Relaxed point defects in MgHgSeS (R3m)

Each is one defect in a periodic cell, named by the atoms that it adds and removes. Nearby atoms may have rearranged, and its site needn't be the most stable one. Unless it was free, the lattice is the bulk crystal's, which may come from another functional.

One interstitial Ag atom (AgHg12Mg12S12Se12, charge +1), relaxed in r2SCAN+rVV10:
49
Lattice="-8.3446 2.4089 -6.807 -2.0862 -8.4311 -6.807 -10.4308 1.2044 6.807" pbc="T T T"
Hg -10.408 -3.837 -10.556
Se -12.539 -4.777 -9.375
Se -8.291 -4.784 -9.388
Mg -16.683 -4.814 -6.796
Mg -12.533 -4.804 -6.797
Mg -8.348 -4.815 -6.82
Mg -4.195 -4.801 -6.784
Mg -14.61 -1.205 -6.79
Mg -10.434 -1.237 -6.771
Mg -6.257 -1.226 -6.783
S -14.606 -6.027 -6.182
S -10.437 -6.022 -6.244
S -6.272 -6.009 -6.181
S -16.695 -2.41 -6.199
S -12.531 -2.408 -6.179
S -8.342 -2.42 -6.179
S -10.426 1.211 -6.098
Hg -10.18 -5.876 -3.754
Hg -16.619 -2.37 -3.673
Hg -12.523 -2.431 -3.651
Hg -14.62 1.214 -3.654
Hg -6.435 1.336 -3.743
Hg -14.588 -5.965 -3.645
Hg -6.273 -5.995 -3.65
Hg -8.326 -2.433 -3.647
Hg -4.2 -2.421 -3.612
Hg -10.463 1.185 -3.377
Se -8.327 -7.246 -2.562
Se -2.082 -3.792 -2.581
Se -10.439 -3.586 -2.563
Se -12.591 -0.043 -2.556
Se -8.319 -0.037 -2.565
Se -4.316 0.098 -2.584
Se -14.609 -3.608 -2.547
Se -6.266 -3.619 -2.55
Se -16.679 -0.009 -2.546
Ag -2.077 -1.205 -1.908
Mg -12.498 -7.212 -0.032
Mg -10.425 -3.606 0.009
Mg -12.527 -0.004 0.018
Mg -8.344 -0.016 0.012
Mg -4.203 0.02 0.032
S -12.526 -4.81 0.568
S -10.439 -1.201 0.627
S -6.266 -1.211 0.625
S -16.691 2.404 0.571
S -14.6 -1.2 0.657
Hg -10.378 -1.239 3.166
Se -10.277 1.287 4.172
